Relaxed structures from a DFT study of these cases:
- bis(ethylcyclopentadienyl)ruthenium adsorbed on a full inhibitor layer of 3-hexyne (bound by hexyne → C6H9* + ½ H2; 2.7 per nm²) on bare Cu(111)
- the reaction Ru(EtCp)2 → C14H17Ru* + H* (by C-H scission; Ru(EtCp)2 = bis(ethylcyclopentadienyl)ruthenium) at a full inhibitor layer of 3-hexyne (bound by hexyne → C6H9* + ½ H2; 2.7 per nm²) on bare Cu(111)
- the reaction Ru(EtCp)2 → Ru(EtCp)* + EtCp* (Ru(EtCp)2 = bis(ethylcyclopentadienyl)ruthenium) at a full inhibitor layer of 3-hexyne (bound by hexyne → C6H9* + ½ H2; 2.7 per nm²) on bare Cu(111)
- bis(ethylcyclopentadienyl)ruthenium adsorbed on a full inhibitor layer of 3-hexyne (bound by hexyne → C6H9* + ½ H2; 2.7 per nm²), less one molecule per cell, on bare Cu(111)
- the reaction Ru(EtCp)2 → C14H17Ru* + H* (by C-H scission; Ru(EtCp)2 = bis(ethylcyclopentadienyl)ruthenium) at a full inhibitor layer of 3-hexyne (bound by hexyne → C6H9* + ½ H2; 2.7 per nm²), less one molecule per cell, on bare Cu(111)

They can include metastable forms and reference structures, such as a clean host or a free molecule. Learned potentials proposed many of the starting structures, and made any amorphous part.

A slab (C32Cu108H45Ru), relaxed in r2SCAN+rVV10 with the first 54 atoms held:
186
Lattice="13.0813 0 0 -6.5407 11.3288 0 0 0 27.5" pbc="T T F"
Cu 2.907 0 6
Cu 7.267 0 6
Cu 11.628 0 6
Cu 0.727 1.259 6
Cu 5.087 1.259 6
Cu 9.448 1.259 6
Cu -1.454 2.518 6
Cu 2.907 2.518 6
Cu 7.267 2.518 6
Cu 0.727 3.776 6
Cu 5.087 3.776 6
Cu 9.448 3.776 6
Cu -1.454 5.035 6
Cu 2.907 5.035 6
Cu 7.267 5.035 6
Cu -3.634 6.294 6
Cu 0.727 6.294 6
Cu 5.087 6.294 6
Cu -1.454 7.553 6
Cu 2.907 7.553 6
Cu 7.267 7.553 6
Cu -3.634 8.811 6
Cu 0.727 8.811 6
Cu 5.087 8.811 6
Cu -5.814 10.07 6
Cu -1.453 10.07 6
Cu 2.907 10.07 6
Cu 1.454 0 8.055
Cu 5.814 0 8.055
Cu 10.174 0 8.055
Cu -0.727 1.259 8.055
Cu 3.634 1.259 8.055
Cu 7.994 1.259 8.055
Cu 1.454 2.518 8.055
Cu 5.814 2.518 8.055
Cu 10.174 2.518 8.055
Cu -0.727 3.776 8.055
Cu 3.634 3.776 8.055
Cu 7.994 3.776 8.055
Cu -2.907 5.035 8.055
Cu 1.454 5.035 8.055
Cu 5.814 5.035 8.055
Cu -0.727 6.294 8.055
Cu 3.634 6.294 8.055
Cu 7.994 6.294 8.055
Cu -2.907 7.553 8.055
Cu 1.454 7.553 8.055
Cu 5.814 7.553 8.055
Cu -5.087 8.811 8.055
Cu -0.727 8.811 8.055
Cu 3.634 8.811 8.055
Cu -2.907 10.07 8.055
Cu 1.454 10.07 8.055
Cu 5.814 10.07 8.055
Cu 4.354 0.002 10.109
Cu 13.07 0.004 10.141
Cu 6.517 1.25 10.121
Cu 10.908 1.237 10.064
Cu 4.345 2.495 10.097
Cu 8.721 2.503 10.077
Cu 2.151 3.742 10.08
Cu -2.158 3.757 10.127
Cu 6.526 3.796 10.087
Cu -0.006 5.018 10.13
Cu 4.314 5.034 10.092
Cu 8.706 5.022 10.092
Cu -2.177 6.254 10.091
Cu 2.168 6.286 10.067
Cu 6.527 6.294 10.084
Cu 0.001 7.536 10.084
Cu 4.372 7.55 10.105
Cu 8.713 7.545 10.086
Cu -2.185 8.812 10.071
Cu 2.18 8.822 10.063
Cu 6.536 8.781 10.145
Cu 4.391 10.046 10.149
Cu -4.356 10.077 10.109
Cu -0.031 10.086 10.095
Cu 2.151 11.327 10.106
Cu 2.145 1.218 10.179
Cu 0.004 2.493 10.177
Cu 9.437 1.259 12.109
Cu 2.904 2.509 12.114
Cu 7.277 2.575 12.073
Cu 5.06 3.786 12.079
Cu 9.422 3.785 12.1
Cu 2.811 5.006 12.129
Cu 4.982 6.21 12.129
Cu -3.593 6.267 12.102
Cu -1.463 7.545 12.053
Cu 2.896 7.581 12.054
Cu -3.628 8.779 12.109
Cu 0.748 8.829 12.064
Cu -5.778 10.05 12.102
Cu 2.897 10.056 12.11
Cu 7.29 0.002 12.205
Cu 5.084 1.378 12.22
Cu 11.6 2.456 12.175
Cu 0.72 3.691 12.218
Cu -1.46 4.998 12.248
Cu 7.242 5.074 12.166
Cu 0.736 6.418 12.153
Cu 7.388 7.528 12.218
Cu -1.478 9.962 12.164
Cu 5.075 11.279 12.212
Cu 5.101 8.779 12.307
Cu -3.554 11.301 12.25
Cu 0.726 1.204 12.392
H 10.805 1.222 13.042
C 5.823 0.149 13.636
C 1.423 5.162 13.642
C 0.08 5.106 13.727
C 6.544 6.362 13.651
C 5.46 7.227 13.728
C -2.066 11.259 13.676
C 0.509 1.203 14.342
C -1.159 5.146 14.348
C 0.462 11.28 14.338
H 3.301 5.667 14.537
H -1.329 7.291 14.5
H 3.814 8.301 14.539
H 7.616 0.816 14.578
H 7.783 4.854 14.586
C 4.874 8.07 14.632
H 9.703 2.557 14.73
H -1.532 4.191 14.719
H 0.029 9.228 14.805
H 6.974 10.342 14.768
H 3.217 11.194 14.786
H 5.408 4.076 14.869
C 2.322 5.306 14.863
C 6.986 5.552 14.868
H -2.807 6.423 14.922
H 0.677 3.325 15.036
C -1.717 6.391 14.987
H -3.757 11.029 14.992
H 1.704 9.69 15.128
C -2.688 11.212 15.061
C 0.538 0.017 15.159
C 0.67 10.039 15.161
H 3.671 2.016 15.337
C 0.691 2.28 15.281
H 2.497 4.308 15.282
H 1.532 7.222 15.479
C 9.983 0.516 15.618
C 9.973 1.946 15.583
C 5.871 4.785 15.565
H 7.447 6.263 15.569
H -2.246 10.349 15.579
H 6.644 8.352 15.806
C 4.117 1.16 15.851
H 5.091 5.456 15.93
C 1.756 6.246 15.92
C 5.567 8.509 15.878
Ru 12.008 1.212 16.003
H 5.189 1.345 15.952
H -1.435 6.433 16.047
H 5.387 9.563 16.091
H 0.427 10.24 16.212
H 6.264 4.22 16.413
H 0.835 5.854 16.353
C 0.841 0.342 16.528
H 10.14 4.505 16.454
C 0.932 1.766 16.589
H 2.478 6.392 16.727
H 5.2 7.927 16.736
H 3.679 1.099 16.849
C 10.368 0.116 16.931
C 10.369 2.438 16.864
C 10.369 3.866 17.311
H -0.59 4.248 17.252
H 3.897 10.432 17.298
H 1.146 2.352 17.471
H -4.372 10.313 17.455
H 7.029 9.855 17.587
C -5.379 10.713 17.635
C 10.63 1.297 17.689
H 9.539 4.004 18.016
C -1.412 4.314 17.967
H -1.484 5.341 18.331
H 10.932 1.328 18.725
H -1.158 3.674 18.815
C 1.108 0.003 19.026
H 1.851 0.795 19.139
H 0.125 0.437 19.217
H -5.234 10.581 19.792

A slab (C32Cu108H45Ru), relaxed in r2SCAN+rVV10 with the first 54 atoms held:
186
Lattice="13.0813 0 0 -6.5407 11.3288 0 0 0 27.5" pbc="T T F"
Cu 2.907 0 6
Cu 7.267 0 6
Cu 11.628 0 6
Cu 0.727 1.259 6
Cu 5.087 1.259 6
Cu 9.448 1.259 6
Cu -1.454 2.518 6
Cu 2.907 2.518 6
Cu 7.267 2.518 6
Cu 0.727 3.776 6
Cu 5.087 3.776 6
Cu 9.448 3.776 6
Cu -1.454 5.035 6
Cu 2.907 5.035 6
Cu 7.267 5.035 6
Cu -3.634 6.294 6
Cu 0.727 6.294 6
Cu 5.087 6.294 6
Cu -1.454 7.553 6
Cu 2.907 7.553 6
Cu 7.267 7.553 6
Cu -3.634 8.811 6
Cu 0.727 8.811 6
Cu 5.087 8.811 6
Cu -5.814 10.07 6
Cu -1.453 10.07 6
Cu 2.907 10.07 6
Cu 1.454 0 8.055
Cu 5.814 0 8.055
Cu 10.174 0 8.055
Cu -0.727 1.259 8.055
Cu 3.634 1.259 8.055
Cu 7.994 1.259 8.055
Cu 1.454 2.518 8.055
Cu 5.814 2.518 8.055
Cu 10.174 2.518 8.055
Cu -0.727 3.776 8.055
Cu 3.634 3.776 8.055
Cu 7.994 3.776 8.055
Cu -2.907 5.035 8.055
Cu 1.454 5.035 8.055
Cu 5.814 5.035 8.055
Cu -0.727 6.294 8.055
Cu 3.634 6.294 8.055
Cu 7.994 6.294 8.055
Cu -2.907 7.553 8.055
Cu 1.454 7.553 8.055
Cu 5.814 7.553 8.055
Cu -5.087 8.811 8.055
Cu -0.727 8.811 8.055
Cu 3.634 8.811 8.055
Cu -2.907 10.07 8.055
Cu 1.454 10.07 8.055
Cu 5.814 10.07 8.055
Cu 2.176 1.225 10.127
Cu 6.53 1.241 10.107
Cu 10.908 1.262 10.124
Cu -0.022 2.488 10.095
Cu 4.362 2.508 10.075
Cu 8.725 2.51 10.086
Cu 2.148 3.748 10.072
Cu 10.906 3.729 10.082
Cu 6.532 3.799 10.086
Cu -0.011 5.012 10.131
Cu 8.696 5.027 10.082
Cu 4.349 5.057 10.084
Cu -2.177 6.292 10.083
Cu 2.17 6.286 10.078
Cu 6.514 6.309 10.093
Cu 0 7.54 10.124
Cu 8.722 7.528 10.105
Cu -2.147 8.789 10.131
Cu 2.166 8.813 10.095
Cu 6.538 8.788 10.112
Cu 4.368 10.04 10.108
Cu -4.336 10.065 10.087
Cu -2.165 11.317 10.089
Cu 2.146 11.324 10.109
Cu 6.536 11.319 10.095
Cu 4.333 7.559 10.176
Cu 0 10.061 10.177
Cu 9.462 1.265 12.109
Cu 2.912 2.522 12.088
Cu 7.28 2.592 12.055
Cu 5.064 3.811 12.084
Cu 9.424 3.756 12.115
Cu -1.504 4.964 12.088
Cu 2.867 4.962 12.067
Cu -3.616 6.263 12.149
Cu -3.626 8.787 12.096
Cu -5.763 10.083 12.076
Cu 2.914 10.098 12.102
Cu 5.08 11.289 12.105
Cu 0.755 1.225 12.172
Cu 5.084 1.398 12.15
Cu 0.722 3.674 12.15
Cu 7.201 5.094 12.165
Cu 0.721 6.143 12.155
Cu 4.929 6.252 12.231
Cu -1.449 7.509 12.231
Cu 2.793 7.541 12.176
Cu 7.379 7.552 12.174
Cu 0.743 8.86 12.22
Cu -1.486 10.028 12.201
Cu -3.568 11.314 12.201
Cu 7.291 0.047 12.269
Cu 5.114 8.828 12.252
Cu 11.65 2.463 12.35
H 10.137 4.964 13.064
C 6.526 6.34 13.638
C 4.422 0.11 13.675
C 5.77 0.268 13.707
C 1.342 7.441 13.702
C 5.664 7.41 13.69
C -0.002 7.383 13.756
C -0.113 2.515 13.902
C -1.233 7.159 14.346
C 6.967 0.279 14.397
H 9.046 2.799 14.394
H 0.276 4.683 14.419
C 5.392 8.527 14.45
H -0.195 0.356 14.515
H 7.469 1.236 14.512
H -1.492 6.113 14.514
H 4.367 8.856 14.578
H 3.417 2.505 14.743
C 0.275 3.648 14.735
H 7.453 4.709 14.707
H -1.921 9.159 14.743
H 2.592 0.152 14.826
C 0.043 1.373 14.791
H 2.964 6.562 14.778
C 6.875 5.61 14.928
H 7.384 9.257 14.865
C 3.655 0.363 14.972
C 2.17 7.291 14.972
H -3.084 7.897 15.138
C -2.021 8.154 15.147
H 2.682 8.241 15.141
H 4.97 4.622 15.156
H 0.283 9.601 15.155
H 1.895 10.297 15.267
C 0.829 10.521 15.349
C 9.495 2.806 15.381
C 6.42 9.119 15.368
C 3.843 1.795 15.461
H 7.54 6.267 15.507
H 4.905 2.028 15.573
Ru -1.414 2.693 15.715
H 9.806 4.983 15.746
H -2.515 10.992 15.732
C 5.648 5.239 15.753
H 6.087 10.08 15.754
H 9.62 0.633 15.897
C 0.682 3.198 16.025
C 0.531 1.779 16.075
C 9.913 3.966 16.093
H 0.847 5.985 16.09
H 5.1 6.131 16.067
C 9.802 1.659 16.172
C 1.402 6.912 16.23
H -1.681 8.165 16.192
H 6.592 8.46 16.23
H 3.352 1.953 16.423
H 0.632 10.833 16.383
H 0.687 7.687 16.513
H 5.934 4.675 16.643
H 1.037 3.824 16.831
H 1.768 0.314 16.989
H 2.095 6.77 17.063
C 0.858 0.878 17.228
H -1.081 5.84 17.195
H 0.066 0.131 17.331
C 10.475 3.551 17.343
C 10.404 2.119 17.382
H -2.701 6.366 17.648
C -1.808 5.852 18.008
H 10.744 1.499 18.199
C 1.048 1.607 18.55
H 1.887 2.305 18.505
C -2.134 4.435 18.455
H 0.153 2.177 18.808
H -1.395 6.44 18.83
H -1.26 3.979 18.928
H 10.17 4.467 19.228
H 1.248 0.901 19.357

A slab (C18Cu108H27), relaxed in r2SCAN+rVV10 with the first 54 atoms held:
153
Lattice="13.0813 0 0 -6.5407 11.3288 0 0 0 25" pbc="T T F"
Cu 2.907 0 6
Cu 7.267 0 6
Cu 11.628 0 6
Cu 0.727 1.259 6
Cu 5.087 1.259 6
Cu 9.448 1.259 6
Cu -1.454 2.518 6
Cu 2.907 2.518 6
Cu 7.267 2.518 6
Cu 0.727 3.776 6
Cu 5.087 3.776 6
Cu 9.448 3.776 6
Cu -1.454 5.035 6
Cu 2.907 5.035 6
Cu 7.267 5.035 6
Cu -3.634 6.294 6
Cu 0.727 6.294 6
Cu 5.087 6.294 6
Cu -1.454 7.553 6
Cu 2.907 7.553 6
Cu 7.267 7.553 6
Cu -3.634 8.811 6
Cu 0.727 8.811 6
Cu 5.087 8.811 6
Cu -5.814 10.07 6
Cu -1.453 10.07 6
Cu 2.907 10.07 6
Cu 1.454 0 8.056
Cu 5.814 0 8.056
Cu 10.174 0 8.056
Cu -0.727 1.259 8.056
Cu 3.634 1.259 8.056
Cu 7.994 1.259 8.056
Cu 1.454 2.518 8.056
Cu 5.814 2.518 8.056
Cu 10.174 2.518 8.056
Cu -0.727 3.776 8.056
Cu 3.634 3.776 8.056
Cu 7.994 3.776 8.056
Cu -2.907 5.035 8.056
Cu 1.454 5.035 8.056
Cu 5.814 5.035 8.056
Cu -0.727 6.294 8.056
Cu 3.634 6.294 8.056
Cu 7.994 6.294 8.056
Cu -2.907 7.553 8.056
Cu 1.454 7.553 8.056
Cu 5.814 7.553 8.056
Cu -5.087 8.811 8.056
Cu -0.727 8.811 8.056
Cu 3.634 8.811 8.056
Cu -2.907 10.07 8.056
Cu 1.454 10.07 8.056
Cu 5.814 10.07 8.056
Cu 2.185 1.222 10.112
Cu 6.525 1.248 10.114
Cu 10.886 1.235 10.086
Cu -0.019 2.484 10.077
Cu 4.354 2.506 10.091
Cu 8.713 2.499 10.081
Cu 10.885 3.748 10.069
Cu 2.16 3.752 10.066
Cu 6.53 3.801 10.092
Cu -0.001 5.02 10.097
Cu 8.699 5.025 10.107
Cu 4.349 5.057 10.095
Cu -2.171 6.289 10.099
Cu 2.17 6.283 10.084
Cu 6.514 6.306 10.103
Cu 0.001 7.542 10.133
Cu 8.718 7.54 10.088
Cu -2.143 8.791 10.132
Cu 2.168 8.812 10.097
Cu 6.538 8.787 10.116
Cu 4.37 10.036 10.118
Cu -4.335 10.063 10.092
Cu -2.161 11.316 10.096
Cu 2.144 11.327 10.124
Cu 6.53 11.308 10.083
Cu 4.335 7.553 10.179
Cu 0.003 10.061 10.195
Cu 11.634 0 12.124
Cu 0.726 1.22 12.126
Cu 9.457 1.273 12.133
Cu 2.862 2.518 12.111
Cu 11.615 2.474 12.137
Cu 7.283 2.601 12.07
Cu 0.696 3.674 12.113
Cu 5.065 3.804 12.095
Cu 9.436 3.766 12.122
Cu -1.484 4.933 12.076
Cu 2.87 4.955 12.082
Cu -3.601 6.261 12.11
Cu -3.618 8.784 12.099
Cu -5.766 10.092 12.08
Cu 2.916 10.101 12.106
Cu 5.056 1.387 12.166
Cu 7.225 5.099 12.196
Cu 0.714 6.111 12.153
Cu -1.454 7.496 12.247
Cu 2.798 7.534 12.178
Cu 7.384 7.557 12.171
Cu 5.099 8.838 12.241
Cu 0.754 8.857 12.236
Cu -1.487 10.023 12.221
Cu -3.577 11.316 12.194
Cu 7.282 0.062 12.27
Cu 4.952 6.254 12.251
C 4.437 0.075 13.703
C 6.535 6.389 13.665
C 0.019 7.277 13.733
C 1.364 7.389 13.684
C 5.701 7.467 13.72
C 5.767 0.282 13.773
C 7 0.395 14.38
H -1.578 6.103 14.447
C -1.208 7.123 14.35
C 5.366 8.633 14.384
H 7.408 1.401 14.475
H 4.32 8.848 14.586
H 3.23 2.384 14.706
H 3.233 7.059 14.707
H -3.994 11.295 14.746
H 7.651 4.901 14.761
H 7.385 9.278 14.758
H 1.923 4.947 14.909
C 3.579 0.261 14.955
H 5.179 4.404 15.01
C 6.918 5.687 14.963
C 2.169 7.095 14.951
H -1.487 9.144 15.02
H 0.713 9.684 15.016
H 6.155 10.504 15.106
H -2.914 8.122 15.198
C 6.377 9.436 15.155
H 2.139 10.702 15.244
C -1.824 8.14 15.266
C 1.048 10.683 15.291
C 3.613 1.696 15.468
C 1.774 5.777 15.607
H 7.412 6.428 15.606
H 2.029 7.93 15.648
H 4.634 2 15.71
C 5.704 5.099 15.673
H -2.586 10.912 15.73
H 0.723 5.777 15.905
H 5.001 5.884 15.957
H 6.376 9.138 16.212
H -1.546 7.927 16.307
H 0.749 10.874 16.329
H 2.995 1.801 16.362
H 2.384 5.591 16.493
H 6.002 4.559 16.575
